Relaxed structures from a DFT study of Ru substituting for Al at the Σ5 (310)[001] symmetric tilt grain boundary in CsCl-type RuAl

They can include metastable forms and reference structures, such as a clean host or a free molecule. Learned potentials proposed many of the starting structures, and made any amorphous part.

A slab (Al77Ru79, net moment 4.6 μB), relaxed in r2SCAN with the first 24 atoms held:
156
Lattice="8.9491 0 0 0 9.4332 0 0 0 37.64" pbc="T T F"
Al 0.002 8.624 17.707
Al 2.985 8.624 17.707
Al 5.968 8.624 17.707
Ru 1.493 3.805 18.046
Ru 4.476 3.805 18.046
Ru 7.459 3.805 18.046
Al 0.002 1.776 18.647
Al 2.985 1.776 18.647
Al 5.968 1.776 18.647
Ru 0.002 6.536 18.913
Ru 2.985 6.536 18.913
Ru 5.968 6.536 18.913
Ru 1.493 8.679 19.827
Ru 4.476 8.679 19.827
Ru 7.459 8.679 19.827
Al 0.002 4.094 20.071
Al 2.985 4.094 20.071
Al 5.968 4.094 20.071
Ru 1.493 5.921 20.908
Ru 4.476 5.921 20.908
Ru 7.459 5.921 20.908
Al 0.002 0.979 21.171
Al 2.985 0.979 21.171
Al 5.968 0.979 21.171
Ru 0.002 2.824 6.505
Ru 2.999 2.793 6.502
Ru 5.956 2.795 6.502
Ru 0 5.425 7.42
Ru 1.501 1.007 7.506
Ru 4.478 0.976 7.483
Ru 7.453 1.007 7.506
Al 2.941 5.398 7.546
Al 6.012 5.4 7.546
Ru 1.451 3.578 8.409
Ru 4.477 3.581 8.397
Ru 7.502 3.578 8.41
Al 0.002 8.412 8.365
Al 2.982 8.406 8.415
Al 5.972 8.405 8.415
Ru 1.467 6.471 9.243
Ru 4.477 6.487 9.206
Ru 7.487 6.471 9.244
Al 2.998 1.698 9.442
Al 5.955 1.697 9.442
Al 0.002 1.689 9.454
Al 2.996 4.646 10.342
Al 5.957 4.646 10.342
Ru 1.494 9.251 10.298
Ru 4.477 9.27 10.31
Ru 7.46 9.251 10.298
Al 0.002 4.633 10.363
Ru 1.499 2.728 11.214
Ru 4.476 2.73 11.223
Ru 7.454 2.728 11.214
Al 0.002 7.405 11.238
Al 2.999 7.407 11.231
Al 5.954 7.406 11.232
Al 0.002 0.837 12.184
Al 2.983 0.835 12.188
Al 5.97 0.835 12.189
Ru 1.497 5.558 12.195
Ru 4.476 5.555 12.201
Ru 7.456 5.557 12.195
Al 0.002 3.635 13.099
Al 2.985 3.637 13.1
Al 5.968 3.637 13.1
Ru 1.494 8.383 13.121
Ru 4.476 8.383 13.126
Ru 7.458 8.383 13.121
Ru 1.492 1.782 14.079
Ru 4.476 1.782 14.082
Ru 7.46 1.782 14.08
Al 0.001 6.535 14.091
Al 2.985 6.535 14.094
Al 5.967 6.535 14.094
Ru 1.493 4.603 14.952
Ru 4.476 4.601 14.956
Ru 7.459 4.603 14.952
Al 0.002 9.306 14.995
Al 2.983 9.309 14.997
Al 5.97 9.309 14.997
Al 0.002 2.809 15.979
Al 2.985 2.808 15.981
Al 5.968 2.808 15.981
Ru 1.492 7.439 16.05
Ru 4.476 7.44 16.05
Ru 7.46 7.439 16.05
Al 0.002 5.478 16.72
Al 2.983 5.478 16.72
Al 5.969 5.478 16.72
Ru 1.493 0.943 16.873
Ru 4.476 0.943 16.873
Ru 7.46 0.943 16.873
Ru 1.493 2.96 21.758
Ru 4.476 2.959 21.757
Ru 7.46 2.96 21.758
Al 0.002 7.744 21.859
Al 2.984 7.744 21.859
Al 5.968 7.744 21.859
Al 0.002 4.818 22.831
Al 2.985 4.818 22.831
Al 5.967 4.818 22.831
Ru 1.493 0.104 22.896
Ru 4.476 0.104 22.896
Ru 7.459 0.104 22.896
Ru 1.493 6.716 23.721
Ru 4.476 6.716 23.721
Ru 7.459 6.716 23.721
Al 0.002 2.025 23.754
Al 2.986 2.025 23.753
Al 5.968 2.025 23.753
Ru 1.494 3.871 24.692
Ru 4.477 3.871 24.693
Ru 7.46 3.871 24.692
Al 0.002 8.561 24.753
Al 2.985 8.561 24.753
Al 5.968 8.561 24.753
Al 0.003 5.782 25.607
Al 2.986 5.782 25.607
Al 5.969 5.782 25.606
Ru 1.494 1.042 25.653
Ru 4.477 1.042 25.653
Ru 7.46 1.042 25.653
Al 0.003 2.914 26.588
Al 2.986 2.914 26.589
Al 5.969 2.914 26.589
Ru 1.494 7.639 26.611
Ru 4.477 7.639 26.611
Ru 7.46 7.639 26.611
Al 0.004 0.091 27.541
Al 2.987 0.091 27.541
Al 5.97 0.091 27.541
Ru 1.495 4.809 27.464
Ru 4.478 4.809 27.464
Ru 7.461 4.809 27.464
Ru 1.496 2.013 28.548
Ru 4.479 2.013 28.547
Ru 7.462 2.013 28.547
Al 0.003 6.653 28.464
Al 2.986 6.652 28.464
Al 5.969 6.653 28.464
Al 0.004 3.894 29.334
Al 2.987 3.894 29.334
Al 5.97 3.894 29.334
Ru 1.496 8.554 29.495
Ru 4.479 8.554 29.495
Ru 7.462 8.554 29.495
Al 0.003 0.944 30.168
Al 2.986 0.944 30.168
Al 5.969 0.944 30.168
Ru 1.496 5.667 30.341
Ru 4.479 5.667 30.341
Ru 7.462 5.667 30.341
Al 0.003 7.44 31.14
Al 2.986 7.44 31.14
Al 5.969 7.44 31.14

A slab (Al77Ru79, net moment 4.4 μB), relaxed in r2SCAN with the first 24 atoms held:
156
Lattice="8.9491 0 0 0 9.4332 0 0 0 37.64" pbc="T T F"
Al 0.002 8.624 17.707
Al 2.985 8.624 17.707
Al 5.968 8.624 17.707
Ru 1.493 3.805 18.046
Ru 4.476 3.805 18.046
Ru 7.459 3.805 18.046
Al 0.002 1.776 18.647
Al 2.985 1.776 18.647
Al 5.968 1.776 18.647
Ru 0.002 6.536 18.913
Ru 2.985 6.536 18.913
Ru 5.968 6.536 18.913
Ru 1.493 8.679 19.827
Ru 4.476 8.679 19.827
Ru 7.459 8.679 19.827
Al 0.002 4.094 20.071
Al 2.985 4.094 20.071
Al 5.968 4.094 20.071
Ru 1.493 5.921 20.908
Ru 4.476 5.921 20.908
Ru 7.459 5.921 20.908
Al 0.002 0.979 21.171
Al 2.985 0.979 21.171
Al 5.968 0.979 21.171
Ru 0.004 2.744 6.478
Ru 3.015 2.725 6.491
Ru 5.941 2.725 6.491
Ru 1.49 0.95 7.491
Ru 4.478 0.94 7.481
Ru 7.466 0.95 7.491
Al 0.002 5.386 7.608
Al 2.978 5.395 7.607
Al 5.975 5.395 7.608
Ru 1.495 3.553 8.384
Ru 4.477 3.559 8.379
Ru 7.459 3.552 8.384
Al 0.003 8.406 8.428
Al 2.979 8.402 8.436
Al 5.975 8.402 8.436
Ru 1.492 6.487 9.236
Ru 4.478 6.485 9.233
Ru 7.463 6.487 9.236
Al 0.003 1.702 9.437
Al 2.983 1.7 9.435
Al 5.971 1.7 9.434
Al 0.002 4.638 10.334
Al 2.983 4.64 10.336
Al 5.971 4.64 10.336
Ru 1.493 9.276 10.32
Ru 4.477 9.276 10.316
Ru 7.462 9.276 10.32
Ru 1.494 2.732 11.219
Ru 4.477 2.732 11.215
Ru 7.46 2.732 11.219
Al 0.002 7.401 11.218
Al 2.985 7.401 11.216
Al 5.969 7.401 11.216
Al 0.002 0.843 12.197
Al 2.986 0.843 12.194
Al 5.967 0.843 12.194
Ru 1.493 5.554 12.2
Ru 4.477 5.555 12.199
Ru 7.46 5.554 12.2
Al 0.002 3.636 13.098
Al 2.986 3.637 13.097
Al 5.967 3.637 13.097
Ru 1.494 8.38 13.118
Ru 4.476 8.38 13.117
Ru 7.459 8.38 13.118
Ru 1.494 1.783 14.084
Ru 4.476 1.783 14.084
Ru 7.458 1.783 14.084
Al 0.002 6.534 14.093
Al 2.985 6.534 14.092
Al 5.967 6.534 14.092
Ru 1.493 4.601 14.954
Ru 4.476 4.601 14.954
Ru 7.459 4.601 14.954
Al 0.002 9.306 14.994
Al 2.985 9.306 14.994
Al 5.968 9.306 14.994
Al 0.002 2.808 15.983
Al 2.985 2.808 15.983
Al 5.968 2.808 15.983
Ru 1.493 7.439 16.049
Ru 4.476 7.439 16.049
Ru 7.459 7.439 16.049
Al 0.002 5.478 16.72
Al 2.985 5.478 16.72
Al 5.968 5.478 16.72
Ru 1.494 0.942 16.872
Ru 4.476 0.942 16.872
Ru 7.46 0.942 16.872
Ru 1.492 2.961 21.764
Ru 4.476 2.959 21.756
Ru 7.461 2.961 21.764
Al 0.001 7.741 21.861
Al 2.983 7.743 21.858
Al 5.969 7.743 21.858
Al 0.001 4.818 22.834
Al 2.981 4.815 22.834
Al 5.971 4.815 22.834
Ru 1.492 0.105 22.894
Ru 4.476 0.105 22.887
Ru 7.46 0.105 22.894
Ru 1.493 6.716 23.727
Ru 4.476 6.709 23.715
Ru 7.458 6.716 23.728
Al 0.001 2.025 23.761
Al 2.984 2.024 23.755
Al 5.969 2.023 23.755
Ru 1.494 3.871 24.707
Ru 4.476 3.87 24.687
Ru 7.458 3.871 24.707
Al 0.002 8.562 24.748
Al 2.999 8.562 24.735
Al 5.954 8.562 24.734
Ru 4.476 1.029 25.649
Al 0.002 5.786 25.611
Al 2.99 5.783 25.61
Al 5.963 5.783 25.61
Ru 1.496 1.027 25.654
Ru 7.458 1.028 25.656
Al 0.003 2.897 26.592
Al 3.003 2.884 26.58
Al 5.949 2.883 26.579
Ru 1.495 7.646 26.613
Ru 4.477 7.64 26.61
Ru 7.459 7.646 26.614
Al 2.989 0.093 27.546
Al 5.966 0.093 27.546
Ru 1.499 4.791 27.471
Ru 4.477 4.799 27.456
Ru 7.455 4.789 27.471
Al 0.003 0.092 27.553
Ru 4.478 2.01 28.55
Ru 0.002 6.612 28.48
Al 2.996 6.655 28.468
Al 5.959 6.655 28.468
Ru 1.496 2.019 28.553
Ru 7.459 2.019 28.553
Al 3.006 3.892 29.343
Al 5.948 3.892 29.343
Al 0.003 3.89 29.383
Ru 1.503 8.565 29.502
Ru 4.478 8.57 29.502
Ru 7.452 8.564 29.501
Al 0.002 0.944 30.183
Al 2.994 0.966 30.181
Al 5.962 0.966 30.182
Ru 4.477 5.683 30.35
Ru 1.524 5.67 30.356
Ru 7.432 5.67 30.357
Al 0.003 7.441 31.16
Al 3.001 7.46 31.159
Al 5.954 7.459 31.159

A slab (Al77Ru79, net moment 3.8 μB), relaxed in r2SCAN with the first 24 atoms held:
156
Lattice="8.9491 0 0 0 9.4332 0 0 0 37.64" pbc="T T F"
Al 0.002 8.624 17.707
Al 2.985 8.624 17.707
Al 5.968 8.624 17.707
Ru 1.493 3.805 18.046
Ru 4.476 3.805 18.046
Ru 7.459 3.805 18.046
Al 0.002 1.776 18.647
Al 2.985 1.776 18.647
Al 5.968 1.776 18.647
Ru 0.002 6.536 18.913
Ru 2.985 6.536 18.913
Ru 5.968 6.536 18.913
Ru 1.493 8.679 19.827
Ru 4.476 8.679 19.827
Ru 7.459 8.679 19.827
Al 0.002 4.094 20.071
Al 2.985 4.094 20.071
Al 5.968 4.094 20.071
Ru 1.493 5.921 20.908
Ru 4.476 5.921 20.908
Ru 7.459 5.921 20.908
Al 0.002 0.979 21.171
Al 2.985 0.979 21.171
Al 5.968 0.979 21.171
Ru 0.004 2.744 6.478
Ru 3.014 2.724 6.491
Ru 5.941 2.724 6.491
Ru 1.49 0.95 7.491
Ru 4.478 0.94 7.481
Ru 7.467 0.95 7.491
Al 0.002 5.387 7.608
Al 2.978 5.395 7.607
Al 5.975 5.395 7.607
Ru 1.495 3.553 8.384
Ru 4.477 3.559 8.378
Ru 7.459 3.553 8.384
Al 0.003 8.406 8.427
Al 2.979 8.402 8.436
Al 5.976 8.402 8.436
Ru 1.492 6.487 9.236
Ru 4.477 6.486 9.233
Ru 7.463 6.487 9.236
Al 0.003 1.702 9.437
Al 2.983 1.7 9.434
Al 5.971 1.7 9.434
Al 0.002 4.638 10.334
Al 2.983 4.64 10.335
Al 5.971 4.64 10.335
Ru 1.493 9.276 10.32
Ru 4.477 9.276 10.315
Ru 7.462 9.276 10.32
Ru 1.494 2.732 11.219
Ru 4.477 2.732 11.215
Ru 7.459 2.732 11.219
Al 0.002 7.401 11.218
Al 2.985 7.401 11.216
Al 5.969 7.401 11.216
Al 0.002 0.844 12.197
Al 2.986 0.843 12.194
Al 5.967 0.843 12.194
Ru 1.493 5.554 12.2
Ru 4.477 5.555 12.198
Ru 7.46 5.553 12.2
Al 0.002 3.636 13.098
Al 2.986 3.637 13.097
Al 5.967 3.636 13.097
Ru 1.494 8.38 13.118
Ru 4.476 8.38 13.117
Ru 7.459 8.38 13.118
Ru 1.494 1.783 14.085
Ru 4.476 1.783 14.084
Ru 7.458 1.783 14.085
Al 0.002 6.534 14.093
Al 2.985 6.534 14.092
Al 5.967 6.534 14.092
Ru 1.493 4.601 14.954
Ru 4.476 4.601 14.954
Ru 7.459 4.601 14.954
Al 0.002 9.306 14.993
Al 2.985 9.306 14.993
Al 5.968 9.306 14.993
Al 0.002 2.808 15.983
Al 2.985 2.809 15.983
Al 5.968 2.808 15.983
Ru 1.493 7.439 16.049
Ru 4.476 7.439 16.049
Ru 7.459 7.439 16.049
Al 0.002 5.478 16.72
Al 2.985 5.479 16.72
Al 5.967 5.479 16.72
Ru 1.494 0.942 16.872
Ru 4.476 0.942 16.872
Ru 7.46 0.942 16.872
Ru 1.493 2.962 21.762
Ru 4.476 2.96 21.755
Ru 7.46 2.961 21.762
Al 0.001 7.741 21.862
Al 2.981 7.744 21.858
Al 5.971 7.744 21.858
Al 0.001 4.816 22.837
Al 2.983 4.819 22.83
Al 5.969 4.818 22.83
Ru 1.492 0.102 22.895
Ru 4.476 0.103 22.895
Ru 7.46 0.102 22.896
Ru 1.492 6.711 23.726
Ru 4.476 6.717 23.713
Ru 7.46 6.712 23.727
Al 0.002 2.03 23.75
Al 2.981 2.026 23.752
Al 5.972 2.026 23.752
Ru 1.497 3.88 24.705
Ru 4.477 3.868 24.68
Ru 7.455 3.88 24.706
Al 2.983 8.56 24.748
Al 5.97 8.56 24.749
Al 0.002 8.557 24.759
Ru 4.477 1.042 25.646
Al 0.002 5.77 25.623
Al 3.006 5.772 25.604
Al 5.947 5.774 25.605
Ru 1.495 1.04 25.651
Ru 7.459 1.041 25.652
Al 0.003 2.914 26.558
Al 3.001 2.927 26.574
Al 5.953 2.927 26.575
Ru 1.501 7.615 26.61
Ru 4.476 7.633 26.598
Ru 7.453 7.616 26.611
Al 0.003 0.07 27.521
Al 3.004 0.065 27.521
Al 5.95 0.064 27.521
Ru 1.48 4.794 27.538
Ru 4.477 4.802 27.497
Ru 7.475 4.793 27.536
Ru 1.509 1.989 28.483
Ru 4.478 2.012 28.549
Ru 7.445 1.989 28.486
Al 0.002 6.698 28.458
Al 3.002 6.673 28.462
Al 5.952 6.673 28.46
Ru 0.004 3.86 29.402
Al 2.968 3.87 29.395
Al 5.986 3.871 29.395
Ru 1.492 8.586 29.496
Ru 4.477 8.559 29.503
Ru 7.462 8.586 29.495
Al 5.966 0.95 30.158
Al 0.003 1.015 30.16
Al 2.987 0.951 30.157
Ru 1.476 5.695 30.33
Ru 7.478 5.695 30.326
Ru 4.477 5.681 30.36
Al 0.001 7.497 31.144
Al 2.986 7.476 31.148
Al 5.97 7.475 31.148

A slab (Al77Ru79, net moment 4.9 μB), relaxed in r2SCAN with the first 24 atoms held:
156
Lattice="8.9491 0 0 0 9.4332 0 0 0 37.64" pbc="T T F"
Al 0.002 8.624 17.707
Al 2.985 8.624 17.707
Al 5.968 8.624 17.707
Ru 1.493 3.805 18.046
Ru 4.476 3.805 18.046
Ru 7.459 3.805 18.046
Al 0.002 1.776 18.647
Al 2.985 1.776 18.647
Al 5.968 1.776 18.647
Ru 0.002 6.536 18.913
Ru 2.985 6.536 18.913
Ru 5.968 6.536 18.913
Ru 1.493 8.679 19.827
Ru 4.476 8.679 19.827
Ru 7.459 8.679 19.827
Al 0.002 4.094 20.071
Al 2.985 4.094 20.071
Al 5.968 4.094 20.071
Ru 1.493 5.921 20.908
Ru 4.476 5.921 20.908
Ru 7.459 5.921 20.908
Al 0.002 0.979 21.171
Al 2.985 0.979 21.171
Al 5.968 0.979 21.171
Ru 0.004 2.745 6.478
Ru 3.015 2.725 6.491
Ru 5.941 2.725 6.491
Ru 4.478 0.94 7.481
Ru 1.49 0.951 7.491
Ru 7.467 0.95 7.491
Al 0.002 5.387 7.608
Al 2.978 5.395 7.607
Al 5.976 5.395 7.608
Ru 1.495 3.553 8.384
Ru 4.477 3.56 8.378
Ru 7.459 3.553 8.384
Al 0.003 8.407 8.427
Al 2.979 8.403 8.437
Al 5.975 8.403 8.437
Ru 1.492 6.487 9.236
Ru 4.477 6.486 9.233
Ru 7.463 6.487 9.236
Al 0.003 1.702 9.437
Al 2.983 1.7 9.435
Al 5.971 1.7 9.435
Al 0.002 4.638 10.334
Al 2.983 4.64 10.336
Al 5.971 4.64 10.336
Ru 1.493 9.276 10.32
Ru 4.477 9.276 10.316
Ru 7.462 9.276 10.32
Ru 1.494 2.732 11.219
Ru 4.477 2.732 11.215
Ru 7.459 2.732 11.219
Al 0.002 7.401 11.218
Al 2.985 7.401 11.216
Al 5.969 7.401 11.216
Al 0.002 0.844 12.197
Al 2.986 0.844 12.194
Al 5.967 0.844 12.194
Ru 1.493 5.554 12.2
Ru 4.477 5.555 12.198
Ru 7.46 5.554 12.2
Al 0.002 3.636 13.098
Al 2.986 3.637 13.097
Al 5.967 3.637 13.097
Ru 1.494 8.38 13.118
Ru 4.476 8.38 13.117
Ru 7.459 8.38 13.118
Ru 1.494 1.783 14.085
Ru 4.476 1.783 14.084
Ru 7.458 1.783 14.085
Al 0.002 6.535 14.093
Al 2.985 6.534 14.092
Al 5.968 6.534 14.092
Ru 1.493 4.601 14.954
Ru 4.476 4.601 14.954
Ru 7.459 4.601 14.954
Al 0.002 9.306 14.994
Al 2.986 9.306 14.994
Al 5.967 9.306 14.994
Al 0.002 2.809 15.983
Al 2.985 2.809 15.983
Al 5.968 2.809 15.983
Ru 1.493 7.439 16.049
Ru 4.476 7.439 16.049
Ru 7.459 7.439 16.049
Al 0.002 5.479 16.72
Al 2.985 5.479 16.72
Al 5.968 5.479 16.72
Ru 1.494 0.942 16.873
Ru 4.476 0.942 16.872
Ru 7.46 0.942 16.873
Ru 1.494 2.96 21.757
Ru 4.476 2.959 21.758
Ru 7.459 2.96 21.757
Al 0.001 7.742 21.859
Al 2.985 7.742 21.859
Al 5.968 7.742 21.86
Al 0.001 4.818 22.834
Al 2.985 4.816 22.834
Al 5.967 4.816 22.834
Ru 1.492 0.103 22.893
Ru 4.476 0.103 22.893
Ru 7.46 0.103 22.893
Ru 1.493 6.715 23.723
Ru 4.476 6.713 23.722
Ru 7.458 6.714 23.723
Al 0.002 2.024 23.753
Al 2.981 2.026 23.751
Al 5.972 2.026 23.751
Ru 1.492 3.869 24.696
Ru 4.476 3.867 24.694
Ru 7.46 3.87 24.696
Al 2.983 8.562 24.747
Al 5.97 8.562 24.747
Al 0.001 8.56 24.753
Ru 4.477 1.044 25.642
Al 0.003 5.775 25.61
Al 2.987 5.773 25.613
Al 5.966 5.773 25.613
Ru 1.491 1.04 25.652
Ru 7.463 1.041 25.652
Al 0.003 2.912 26.596
Al 2.982 2.908 26.595
Al 5.972 2.908 26.595
Ru 1.5 7.638 26.613
Ru 4.477 7.64 26.599
Ru 7.454 7.638 26.614
Al 0.004 0.085 27.535
Al 2.997 0.097 27.522
Al 5.958 0.098 27.521
Ru 1.496 4.803 27.485
Ru 4.477 4.793 27.476
Ru 7.459 4.804 27.486
Al 0.003 6.66 28.423
Al 3.017 6.65 28.446
Al 5.938 6.65 28.446
Ru 4.477 2.001 28.545
Ru 1.488 1.99 28.559
Ru 7.467 1.99 28.558
Al 0.003 3.896 29.34
Al 2.993 3.875 29.358
Al 5.961 3.874 29.355
Ru 1.494 8.51 29.497
Ru 7.462 8.511 29.493
Ru 4.478 8.554 29.496
Al 0.002 0.917 30.196
Al 2.983 0.931 30.162
Al 5.972 0.931 30.162
Ru 1.484 5.749 30.32
Ru 7.472 5.748 30.321
Ru 4.48 5.688 30.363
Al 2.99 7.487 31.215
Al 5.967 7.489 31.215
Ru 0 7.497 31.32
